Relaxed structures from a DFT study of interstitial H in amorphous In-Ga-Zn oxide (In:Ga:Zn = 3:1:1)

They can include metastable forms and reference structures, such as a clean host or a free molecule. Learned potentials proposed many of the starting structures, and made any amorphous part.

A periodic cell (Ga14HIn42O98Zn14, charge +1), relaxed in r2SCAN:
169
Lattice="12.9995 0 0 0 12.9995 0 0 0 12.9995" pbc="T T T"
H 8.305 0.302 0.102
O 12.435 2.324 0.1
O 5.037 5.574 0.139
O 2.393 2.432 0.154
In 0.808 4.029 0.343
In 1.7 11.328 0.409
In 9.034 4.625 0.633
O 9.754 2.627 0.699
O 8.135 6.743 0.734
O 8.697 9.468 0.728
O 8.586 12.547 0.701
In 12.758 8.842 0.81
Zn 3.766 1.18 0.921
In 5.555 3.851 1.114
O 3.57 10.405 1.08
O 11.285 10.82 1.081
Ga 5.233 11.261 1.113
Zn 6.942 8.508 1.19
O 2.435 4.837 1.336
O 0.248 6.875 1.385
O 10.948 7.907 1.561
O 0.975 0.027 1.727
Zn 4.869 6.689 1.764
O 3.101 7.729 1.817
O 4.861 12.885 1.796
In 11.416 2.403 1.917
O 7.414 4.158 1.947
O 0.847 10.199 2.008
O 6.537 10.385 2.044
O 12.479 4.367 2.057
Ga 1.84 6.384 2.095
O 4.453 2.486 2.294
Ga 11.607 6.194 2.256
O 9.943 5.312 2.408
In 10.019 9.68 2.427
Ga 9.036 0.035 2.476
O 10.821 0.44 2.501
In 12.341 11.88 2.61
O 6.348 7.482 2.79
In 8.263 6.52 2.932
O 7.711 1.166 2.986
O 4.759 5.131 2.989
In 2.75 9.626 2.988
In 3.062 3.886 3.204
O 9.024 11.417 3.449
In 5.538 0.981 3.49
In 7.983 3.184 3.612
In 1.799 0.473 3.694
O 9.132 8.297 3.711
O 1.506 2.591 3.8
O 1.595 5.584 3.77
O 11.225 2.865 3.929
O 11.603 10.256 3.964
In 7.076 10.796 4.014
O 11.806 6.633 4.054
O 2.364 11.432 4.096
In 12.995 4.014 4.164
Zn 5.851 8.198 4.489
O 1.529 8.698 4.456
O 4.3 9.469 4.467
O 0.02 12.684 4.544
O 3.678 0.835 4.631
O 7.638 5.223 4.55
O 5.828 12.255 4.649
O 6.143 2.793 4.701
In 5.516 5.019 4.941
In 0.581 6.919 5.072
Zn 10.362 11.308 5.095
In 10.688 8.109 5.159
Ga 10.502 1.931 5.317
In 0.64 10.442 5.328
O 8.815 2.62 5.423
O 3.585 4.119 5.426
O 6.918 9.43 5.49
In 3.98 11.646 5.482
O 5.114 6.938 5.834
O 10.231 0.126 5.858
In 3.344 8.406 6.043
O 0.076 4.858 6.101
Zn 8.775 5.006 6.128
In 3.304 2.172 6.204
Ga 6.956 2.346 6.325
O 9.415 6.915 6.326
O 9.859 9.81 6.258
O 12.427 8.19 6.442
O 11.888 2.221 6.502
In 12.777 0.301 6.62
O 2.016 6.921 6.579
Zn 8.211 8.688 6.617
O 2.444 10.264 6.594
O 1.868 0.693 6.712
O 12.398 11.244 6.828
O 7.346 0.683 7.041
In 2.756 5.084 7.204
Ga 9.082 0.2 7.323
O 5.16 2.161 7.264
O 7.337 3.945 7.252
Ga 11.95 3.96 7.254
O 10.156 4.352 7.36
O 4.485 11.855 7.52
O 2.346 3.163 8.002
O 4.667 5.272 8.036
In 5.672 7.067 8.065
In 10.927 10.396 8.056
In 0.253 7.295 8.15
O 7.589 7.666 8.162
O 4 8.401 8.204
In 5.592 0.401 8.351
In 9.671 6.837 8.389
O 9.334 11.765 8.439
Zn 5.63 3.736 8.488
In 3.162 10.465 8.546
O 9.572 1.435 8.665
O 12.761 0.627 8.77
In 1.962 1.108 8.767
In 8.789 3.398 8.812
O 1.704 5.926 8.925
O 12.442 3.702 9.01
O 9.865 8.878 8.999
O 11.612 6.52 9.156
O 1.247 8.785 9.277
Zn 11.49 1.895 9.399
O 1.983 12.018 9.399
Zn 2.755 7.527 9.536
O 9.028 5.301 9.646
O 6.833 2.808 9.685
O 3.999 0.975 9.786
In 1.397 4.108 9.906
Zn 0.141 12.084 9.914
O 6.721 12.577 9.888
O 6.71 9.626 9.997
O 11.894 10.671 9.956
Ga 8.523 9.378 10.082
In 8.829 12.855 10.204
O 5.886 6.427 10.423
O 4.149 10.658 10.486
O 1.536 2.042 10.625
In 11.346 4.966 10.603
Ga 5.91 11.126 10.645
O 10.405 3.02 10.657
O 3.485 4.329 10.711
Zn 0.102 9.204 10.747
Zn 3.312 12.369 10.799
In 7.809 5.895 11.19
O 8.339 7.931 11.246
Zn 6.123 8.233 11.21
O 10.655 0.23 11.343
In 3.597 2.382 11.339
O 3.324 7.227 11.312
O 8.979 10.88 11.291
Ga 4.399 5.742 11.435
Ga 6.935 2.517 11.49
O 0.257 4.824 11.53
O 8.252 1.26 11.752
O 11.581 8.953 12.024
In 11.165 11.208 11.97
O 0.195 12.103 12.003
Ga 10.085 1.866 12.063
O 7.533 4.127 12.183
O 10.176 5.739 12.184
O 1.401 9.401 12.38
In 0.911 1.021 12.534
O 5.372 2.351 12.492
O 6.246 11.301 12.489
O 2.873 12.889 12.553
In 9.833 7.776 12.756
In 3.354 8.643 12.802
O 5.438 8.482 12.938
Ga 8.003 10.95 12.95

A periodic cell (Ga14HIn42O98Zn14, charge +1), relaxed in r2SCAN:
169
Lattice="12.9995 0 0 0 12.9995 0 0 0 12.9995" pbc="T T T"
O 5.462 8.463 0.026
O 2.419 2.474 0.149
O 12.517 2.366 0.151
O 5.195 5.627 0.175
In 0.83 4.069 0.356
In 1.709 11.36 0.432
H 7.029 6.363 0.542
In 9.074 4.549 0.602
O 9.034 12.372 0.63
O 9.783 2.573 0.703
O 7.958 6.606 0.729
O 8.624 9.413 0.705
In 12.752 8.896 0.821
Zn 3.716 1.222 0.955
O 3.602 10.445 1.091
O 11.379 10.745 1.104
Ga 5.246 11.342 1.13
In 5.542 3.845 1.153
O 2.466 4.898 1.327
O 0.246 6.937 1.393
Zn 6.847 8.766 1.361
O 10.893 7.902 1.502
O 0.99 0.042 1.751
Zn 4.841 6.731 1.816
O 3.111 7.768 1.825
O 4.822 12.944 1.813
In 11.459 2.356 1.914
O 7.441 4.085 1.915
O 12.467 4.42 2.047
O 0.891 10.215 2.036
Ga 1.835 6.432 2.097
Ga 11.605 6.226 2.234
O 6.5 10.524 2.178
O 4.423 2.519 2.326
O 9.914 5.387 2.331
Ga 9.071 12.986 2.331
In 9.977 9.707 2.385
O 10.864 0.438 2.602
In 12.364 11.867 2.643
O 6.377 7.518 2.807
O 7.723 1.079 2.943
O 4.781 5.153 3.004
In 8.275 6.531 2.992
In 2.775 9.654 3.01
In 3.049 3.931 3.228
In 5.533 0.995 3.501
O 9.063 11.417 3.476
In 8.014 3.098 3.572
In 1.798 0.491 3.713
O 9.133 8.318 3.694
O 1.478 2.619 3.77
O 1.6 5.608 3.76
O 11.153 2.936 3.887
O 11.808 6.669 4.032
O 11.615 10.208 3.989
In 12.963 4.033 4.149
In 7.126 10.92 4.131
O 2.386 11.448 4.124
O 7.665 5.185 4.523
Zn 5.883 8.249 4.518
O 1.552 8.697 4.47
O 4.317 9.483 4.496
O 3.665 0.87 4.635
O 0.041 12.657 4.57
O 6.165 2.781 4.679
O 5.816 12.324 4.743
In 5.55 5.016 4.956
In 0.582 6.922 5.08
In 10.723 8.175 5.125
Zn 10.378 11.317 5.085
Ga 10.531 1.91 5.267
O 8.818 2.542 5.397
O 3.606 4.135 5.435
In 0.65 10.431 5.353
O 6.945 9.473 5.528
In 3.962 11.665 5.53
O 5.165 6.951 5.838
O 10.292 0.121 5.876
O 0.09 4.871 6.083
Zn 8.813 5.006 6.086
In 3.36 8.412 6.058
In 3.311 2.188 6.219
Ga 6.977 2.322 6.302
O 9.437 6.936 6.272
O 9.881 9.827 6.274
O 11.964 2.231 6.397
O 12.445 8.196 6.454
In 12.785 0.298 6.639
O 2.027 6.928 6.588
Zn 8.244 8.701 6.627
O 2.441 10.256 6.623
O 1.885 0.701 6.729
O 12.435 11.24 6.871
O 7.367 0.681 7.067
O 7.356 3.946 7.193
Ga 11.986 3.93 7.233
In 2.78 5.102 7.22
Ga 9.115 0.212 7.314
O 5.179 2.152 7.252
O 10.19 4.318 7.273
O 4.459 11.843 7.565
O 2.37 3.185 8.017
O 4.691 5.306 8.037
In 5.705 7.102 8.079
In 10.941 10.418 8.081
In 0.311 7.335 8.163
O 7.641 7.667 8.184
O 4.019 8.401 8.217
In 9.773 6.858 8.314
In 5.593 0.387 8.35
Zn 5.647 3.757 8.433
O 9.327 11.764 8.421
O 9.621 1.445 8.634
In 3.119 10.446 8.594
In 8.816 3.373 8.741
O 12.775 0.659 8.779
In 1.972 1.121 8.781
O 1.741 5.949 8.949
O 12.447 3.702 9.002
O 9.892 8.873 9.005
O 11.671 6.539 9.155
O 1.316 8.822 9.303
O 1.981 12.037 9.436
Zn 11.487 1.874 9.486
O 9.16 5.279 9.539
O 6.848 2.901 9.649
Zn 2.805 7.522 9.578
O 4.014 0.993 9.795
In 1.397 4.133 9.919
Zn 0.131 12.129 9.948
O 6.692 12.518 9.877
Ga 8.501 9.345 10.044
O 6.682 9.578 10.037
O 11.9 10.705 9.98
In 8.799 12.819 10.188
O 5.936 6.424 10.439
O 1.553 2.074 10.63
In 11.346 4.959 10.589
O 4.128 10.641 10.555
O 10.421 3.022 10.709
Ga 5.901 11.089 10.689
O 3.49 4.377 10.769
Zn 0.134 9.28 10.753
Zn 3.337 12.387 10.809
In 7.901 5.842 11.02
O 8.342 7.894 11.237
O 8.987 10.836 11.239
O 10.674 0.254 11.251
In 3.618 2.412 11.337
Zn 6.188 8.198 11.315
Ga 6.936 2.561 11.45
O 3.401 7.253 11.35
O 0.248 4.851 11.536
Ga 4.462 5.754 11.481
O 8.222 1.295 11.582
O 11.601 8.989 12.009
In 11.126 11.284 12.017
O 0.18 12.138 12.04
Ga 9.964 1.797 12.052
O 7.6 4.154 12.127
O 10.106 5.783 12.148
O 1.416 9.441 12.392
In 0.936 1.05 12.531
O 5.392 2.422 12.479
O 6.283 11.291 12.532
O 2.873 12.916 12.559
In 9.883 7.845 12.659
In 3.381 8.708 12.801
Ga 8.087 11.034 12.938

A periodic cell (Ga14HIn42O98Zn14, charge +1), relaxed in HSE06:
169
Lattice="12.9995 0 0 0 12.9995 0 0 0 12.9995" pbc="T T T"
O 5.442 8.464 0.036
O 2.445 2.464 0.116
O 12.571 2.338 0.202
O 5.168 5.615 0.186
In 0.826 4.053 0.356
In 1.703 11.348 0.444
In 9.074 4.561 0.609
H 7.034 6.356 0.559
O 9 12.385 0.642
O 9.821 2.606 0.677
O 8.628 9.413 0.724
O 7.953 6.605 0.757
In 12.748 8.896 0.826
Zn 3.745 1.221 0.924
In 5.546 3.837 1.138
O 3.59 10.429 1.11
O 11.379 10.756 1.099
Ga 5.235 11.326 1.128
O 2.436 4.876 1.343
O 0.242 6.945 1.397
Zn 6.84 8.756 1.365
O 10.898 7.909 1.498
O 0.996 0.015 1.772
Zn 4.843 6.719 1.832
O 3.095 7.748 1.848
O 4.836 12.94 1.794
In 11.455 2.349 1.914
O 7.44 4.046 1.893
O 12.462 4.428 2.046
O 0.887 10.201 2.037
Ga 1.815 6.414 2.103
Ga 11.603 6.233 2.242
O 6.479 10.508 2.181
O 4.436 2.519 2.31
O 9.907 5.402 2.331
Ga 9.063 12.978 2.341
In 9.995 9.703 2.395
O 10.856 0.434 2.594
In 12.356 11.874 2.642
O 6.378 7.51 2.822
O 7.714 1.072 2.947
O 4.773 5.139 3.009
In 8.279 6.542 3.006
In 2.746 9.64 3.026
In 3.06 3.921 3.223
In 5.524 0.986 3.484
O 9.051 11.405 3.471
In 7.975 3.087 3.563
In 1.802 0.49 3.711
O 9.165 8.305 3.697
O 1.502 2.616 3.756
O 1.594 5.608 3.768
O 11.218 2.893 3.889
O 11.815 6.704 4.025
O 11.612 10.249 3.967
In 12.99 4.024 4.124
In 7.124 10.92 4.11
O 2.395 11.447 4.123
O 7.648 5.18 4.508
Zn 5.859 8.249 4.53
O 1.516 8.721 4.51
O 4.279 9.459 4.511
O 3.661 0.869 4.632
O 0.065 12.655 4.584
O 6.156 2.763 4.675
O 5.807 12.31 4.705
In 5.544 5.024 4.942
In 0.573 6.913 5.093
Zn 10.37 11.309 5.086
In 10.713 8.145 5.154
Ga 10.53 1.9 5.258
In 0.668 10.486 5.347
O 8.823 2.55 5.359
O 3.622 4.128 5.443
O 6.957 9.477 5.495
In 3.976 11.661 5.503
O 5.156 6.938 5.841
O 10.26 0.119 5.864
O 0.052 4.848 6.046
Zn 8.805 5.002 6.078
In 3.317 8.42 6.072
In 3.328 2.188 6.218
Ga 6.981 2.315 6.287
O 9.424 6.925 6.296
O 9.901 9.814 6.281
O 11.929 2.198 6.429
O 12.411 8.108 6.486
In 12.801 0.301 6.649
O 2.036 6.9 6.573
Zn 8.235 8.725 6.636
O 2.453 10.282 6.629
O 1.884 0.736 6.739
O 12.43 11.244 6.866
O 7.374 0.687 7.063
O 7.358 3.931 7.175
Ga 11.973 3.917 7.214
In 2.811 5.105 7.232
Ga 9.12 0.225 7.321
O 5.185 2.146 7.251
O 10.18 4.298 7.268
O 4.491 11.871 7.521
O 2.392 3.195 8.016
In 5.687 7.12 8.05
O 4.701 5.323 8.06
In 10.938 10.427 8.089
In 0.276 7.29 8.187
O 7.61 7.67 8.168
O 4.006 8.42 8.209
In 5.606 0.394 8.349
In 9.748 6.872 8.33
Zn 5.662 3.761 8.408
O 9.349 11.787 8.43
O 9.613 1.46 8.64
In 3.189 10.501 8.562
In 8.813 3.384 8.725
O 12.789 0.656 8.78
In 1.977 1.135 8.78
O 1.735 5.939 8.939
O 12.455 3.715 8.98
O 9.865 8.888 8.993
O 11.632 6.532 9.185
O 1.253 8.77 9.311
O 1.999 12.045 9.412
Zn 11.498 1.894 9.453
O 9.131 5.283 9.527
Zn 2.774 7.544 9.585
O 6.866 2.943 9.651
O 4.022 1.011 9.792
In 1.389 4.135 9.912
Zn 0.15 12.116 9.937
O 6.715 12.531 9.863
O 11.9 10.708 9.983
Ga 8.519 9.353 10.088
O 6.706 9.586 10.067
In 8.815 12.825 10.196
O 5.941 6.426 10.469
O 4.168 10.699 10.493
O 1.563 2.079 10.619
In 11.342 4.958 10.6
O 10.452 3.027 10.706
Ga 5.934 11.108 10.69
O 3.474 4.399 10.777
Zn 0.114 9.258 10.765
Zn 3.333 12.407 10.804
In 7.899 5.847 11.015
O 10.662 0.246 11.273
In 3.626 2.441 11.312
O 3.416 7.279 11.348
O 8.359 7.888 11.254
Zn 6.172 8.202 11.32
O 8.997 10.845 11.258
Ga 6.95 2.586 11.442
O 0.241 4.819 11.537
Ga 4.458 5.767 11.485
O 8.231 1.318 11.563
Ga 9.966 1.809 12.037
O 11.592 8.994 12.025
In 11.143 11.29 12.019
O 0.193 12.142 12.039
O 7.612 4.173 12.13
O 10.102 5.786 12.151
O 1.418 9.433 12.412
In 0.965 1.042 12.521
O 5.396 2.442 12.451
O 6.288 11.28 12.537
O 2.865 12.887 12.565
In 9.888 7.84 12.672
In 3.36 8.676 12.848
Ga 8.092 11.029 12.956

A periodic cell (Ga14HIn42O98Zn14, charge +1), relaxed in r2SCAN:
169
Lattice="12.9995 0 0 0 12.9995 0 0 0 12.9995" pbc="T T T"
H 8.321 0.288 0.099
O 12.435 2.314 0.105
O 5.029 5.576 0.116
O 2.397 2.427 0.162
In 0.807 4.028 0.347
In 1.717 11.335 0.405
O 8.117 6.681 0.534
In 9.097 4.579 0.61
O 9.755 2.572 0.739
O 8.708 9.414 0.697
O 8.603 12.543 0.711
In 12.777 8.852 0.828
Zn 3.799 1.196 0.916
In 5.618 3.86 1.092
Zn 6.942 8.489 1.087
O 3.587 10.413 1.09
O 11.283 10.818 1.079
Ga 5.245 11.278 1.119
O 2.436 4.844 1.339
O 0.26 6.886 1.4
O 10.964 7.915 1.566
O 0.974 0.029 1.717
Zn 4.86 6.675 1.76
O 3.107 7.722 1.825
O 4.864 12.894 1.813
In 11.444 2.394 1.937
O 7.45 4.234 1.98
O 0.869 10.21 2.006
O 6.576 10.393 2.007
O 12.481 4.372 2.06
Ga 1.838 6.38 2.116
Ga 11.604 6.19 2.24
O 4.501 2.505 2.283
O 9.927 5.333 2.403
In 10.017 9.663 2.426
Ga 9.042 0.05 2.48
O 10.83 0.444 2.535
In 12.343 11.884 2.602
O 6.378 7.487 2.717
In 8.238 6.479 2.895
O 7.729 1.201 2.987
O 4.77 5.134 2.983
In 2.766 9.64 2.989
In 3.075 3.873 3.184
O 9.019 11.417 3.431
In 5.565 0.994 3.494
In 8.007 3.214 3.635
In 1.812 0.487 3.678
O 9.138 8.247 3.69
O 1.491 2.6 3.755
O 1.601 5.593 3.791
O 11.223 2.894 3.938
O 11.614 10.29 3.938
In 7.08 10.767 4.005
O 11.803 6.6 4.059
O 2.393 11.45 4.081
In -0.001 4.043 4.175
O 4.33 9.451 4.438
Zn 5.884 8.172 4.455
O 1.528 8.725 4.454
O 0.047 12.69 4.546
O 3.694 0.852 4.62
O 7.641 5.244 4.586
O 5.848 12.247 4.631
O 6.162 2.808 4.718
In 5.511 4.992 4.939
In 0.573 6.951 5.071
Zn 10.353 11.326 5.061
In 10.645 8.054 5.19
Ga 10.509 1.947 5.32
In 0.653 10.484 5.308
O 8.824 2.64 5.449
O 3.568 4.096 5.402
O 6.954 9.388 5.473
In 3.998 11.67 5.473
O 5.107 6.924 5.786
O 10.248 0.143 5.854
In 3.347 8.415 6.016
O 0.09 4.859 6.136
In 3.325 2.161 6.217
Zn 8.76 5.064 6.197
O 9.868 9.829 6.207
Ga 6.979 2.377 6.35
O 12.404 8.171 6.447
O 11.889 2.239 6.51
O 9.425 6.928 6.453
In 12.783 0.317 6.618
O 2.023 6.937 6.564
O 2.479 10.287 6.57
O 1.884 0.683 6.71
Zn 8.231 8.724 6.695
O 12.438 11.254 6.839
O 7.362 0.706 7.044
In 2.684 5.065 7.154
Ga 9.104 0.25 7.327
O 5.171 2.17 7.272
O 7.331 3.974 7.295
Ga 11.925 3.972 7.275
O 10.137 4.368 7.432
O 4.514 11.883 7.509
O 2.338 3.148 8.002
O 4.606 5.242 7.999
In 5.643 7.007 7.975
In 10.928 10.421 8.02
In 0.175 7.271 8.168
O 7.52 7.643 8.165
O 4.016 8.408 8.178
In 5.622 0.42 8.367
O 9.374 11.816 8.428
Zn 5.611 3.744 8.506
In 3.208 10.482 8.516
In 9.568 6.859 8.569
O 9.573 1.476 8.685
O 12.768 0.626 8.772
In 1.972 1.086 8.768
In 8.777 3.437 8.89
O 1.666 5.917 8.902
O 9.731 8.971 8.859
O 12.435 3.712 9.026
O 11.556 6.562 9.254
O 1.217 8.756 9.259
Zn 11.495 1.901 9.406
O 1.998 11.994 9.398
Zn 2.726 7.514 9.459
O 6.801 2.777 9.695
O 4.01 0.961 9.79
O 8.985 5.287 9.839
In 1.396 4.084 9.885
O 11.884 10.657 9.943
Zn 0.144 12.06 9.893
O 6.755 12.553 9.873
O 6.721 9.578 10.112
Ga 8.539 9.38 10.154
In 8.857 12.857 10.207
O 5.867 6.366 10.387
O 4.191 10.644 10.465
O 1.545 2.021 10.625
O 10.438 3.01 10.703
O 3.462 4.322 10.711
In 11.366 4.961 10.662
Zn 0.111 9.191 10.738
Ga 5.947 11.13 10.671
Zn 3.326 12.344 10.799
Zn 5.668 8.239 10.991
O 8.695 7.802 11.064
O 3.52 7.359 11.191
In 3.595 2.367 11.341
O 8.983 10.886 11.316
O 10.676 0.216 11.354
Ga 4.382 5.719 11.412
In 7.683 5.989 11.364
Ga 6.943 2.499 11.499
O 0.32 4.819 11.524
O 8.27 1.252 11.757
O 11.636 8.963 12.031
In 11.18 11.198 11.97
O 0.218 12.091 11.993
Ga 10.115 1.843 12.09
O 7.516 4.1 12.231
O 10.483 5.67 12.419
O 1.428 9.39 12.384
In 0.917 1.016 12.532
O 5.369 2.338 12.496
O 6.259 11.346 12.504
O 2.897 12.889 12.548
In 9.937 7.718 12.726
In 3.344 8.64 12.839
O 5.431 8.489 12.872
Ga 8.003 10.936 12.993

A periodic cell (Ga14HIn42O98Zn14, charge +1), relaxed in HSE06:
169
Lattice="12.9995 0 0 0 12.9995 0 0 0 12.9995" pbc="T T T"
H 8.296 0.303 0.108
O 2.432 2.425 0.121
O 12.512 2.311 0.161
O 5.004 5.561 0.152
In 0.817 4.015 0.346
In 1.7 11.313 0.42
In 9.019 4.651 0.638
O 9.798 2.674 0.663
O 8.575 12.556 0.704
O 8.156 6.762 0.794
In 12.763 8.838 0.814
O 8.706 9.479 0.754
Zn 3.801 1.179 0.89
In 5.547 3.848 1.104
O 3.567 10.391 1.101
O 11.293 10.837 1.079
Ga 5.23 11.247 1.116
Zn 6.944 8.512 1.219
O 2.414 4.816 1.357
O 0.25 6.88 1.389
O 10.961 7.912 1.561
O 0.992 0.004 1.746
Zn 4.881 6.686 1.778
O 3.09 7.715 1.84
O 4.883 12.886 1.775
In 11.415 2.416 1.911
O 7.41 4.104 1.914
O 0.851 10.184 2.008
O 12.483 4.379 2.062
Ga 1.829 6.368 2.104
O 6.525 10.38 2.057
O 4.463 2.486 2.285
Ga 11.613 6.197 2.269
O 9.946 5.318 2.406
In 10.05 9.683 2.438
Ga 9.039 0.031 2.478
O 10.819 0.451 2.488
In 12.34 11.902 2.603
O 6.357 7.473 2.818
O 7.709 1.155 2.981
O 4.757 5.122 2.994
In 8.288 6.542 2.957
In 2.728 9.611 3.004
In 3.079 3.88 3.208
O 9.026 11.414 3.441
In 5.535 0.977 3.471
In 7.953 3.172 3.595
In 1.812 0.476 3.691
O 9.18 8.295 3.723
O 1.536 2.591 3.792
O 1.596 5.587 3.78
O 11.287 2.824 3.929
O 11.614 10.31 3.938
In 7.091 10.812 4
In 0.024 4.002 4.146
O 11.821 6.661 4.051
O 2.385 11.435 4.09
O 7.635 5.211 4.528
Zn 5.834 8.209 4.506
O 1.497 8.726 4.499
O 4.268 9.449 4.485
O 3.681 0.836 4.629
O 5.825 12.25 4.613
O 0.058 12.68 4.56
O 6.142 2.778 4.691
In 5.523 5.034 4.926
In 0.582 6.911 5.089
Zn 10.375 11.297 5.105
In 10.685 8.065 5.195
Ga 10.51 1.918 5.303
In 0.669 10.506 5.313
O 8.824 2.613 5.375
O 3.614 4.116 5.437
O 6.938 9.447 5.458
In 4 11.647 5.455
O 10.208 0.122 5.844
O 5.12 6.931 5.844
O 0.052 4.831 6.07
Zn 8.78 4.987 6.114
In 3.311 8.418 6.061
In 3.327 2.174 6.204
Ga 6.967 2.332 6.301
O 9.397 6.894 6.345
O 9.893 9.79 6.271
O 11.876 2.181 6.515
O 12.396 8.086 6.481
In 12.806 0.3 6.634
O 2.04 6.893 6.564
Zn 8.207 8.722 6.625
O 2.466 10.298 6.6
O 1.88 0.725 6.726
O 12.399 11.244 6.82
O 7.361 0.688 7.041
O 7.351 3.921 7.226
Ga 11.953 3.931 7.235
In 2.801 5.087 7.22
Ga 9.093 0.203 7.325
O 5.175 2.155 7.258
O 10.161 4.299 7.331
O 4.533 11.888 7.476
O 2.376 3.173 8.001
In 5.663 7.095 8.049
O 4.69 5.295 8.065
In 10.933 10.404 8.07
In 0.221 7.234 8.178
O 7.57 7.689 8.154
O 3.992 8.426 8.2
In 5.614 0.415 8.354
In 9.658 6.859 8.393
O 9.355 11.775 8.442
Zn 5.661 3.743 8.453
In 3.248 10.53 8.511
O 9.574 1.43 8.673
O 12.783 0.621 8.773
In 1.975 1.124 8.77
In 8.8 3.389 8.78
O 1.708 5.913 8.915
O 12.455 3.703 8.993
O 9.856 8.888 9.003
O 11.574 6.496 9.182
O 1.17 8.718 9.293
Zn 11.505 1.899 9.38
O 2.012 12.027 9.377
Zn 2.726 7.555 9.544
O 9.004 5.296 9.586
O 6.858 2.833 9.678
O 4.016 0.994 9.784
In 1.393 4.11 9.903
Zn 0.173 12.071 9.912
O 6.748 12.58 9.873
O 6.733 9.623 10.041
O 11.895 10.683 9.967
Ga 8.541 9.374 10.123
In 8.845 12.854 10.205
O 5.902 6.431 10.45
O 4.193 10.716 10.435
O 1.553 2.048 10.617
O 10.423 3.023 10.646
In 11.346 4.956 10.615
O 3.468 4.356 10.724
Ga 5.948 11.138 10.652
Zn 0.072 9.18 10.764
Zn 3.318 12.391 10.796
In 7.834 5.888 11.138
Zn 6.125 8.226 11.244
In 3.61 2.414 11.314
O 3.359 7.262 11.305
O 8.35 7.918 11.27
O 8.992 10.884 11.306
O 10.64 0.233 11.359
Ga 4.405 5.757 11.438
Ga 6.949 2.547 11.479
O 0.249 4.795 11.533
O 8.245 1.272 11.744
Ga 10.055 1.876 12.04
O 11.571 8.962 12.049
In 11.184 11.223 11.98
O 0.21 12.112 12.008
O 7.549 4.155 12.166
O 10.133 5.747 12.154
O 1.409 9.391 12.4
In 0.95 1.014 12.535
O 5.38 2.377 12.465
O 6.259 11.287 12.498
O 2.869 12.858 12.561
In 9.826 7.772 12.785
In 3.344 8.618 12.844
O 5.426 8.473 12.971
Ga 8.017 10.951 12.962
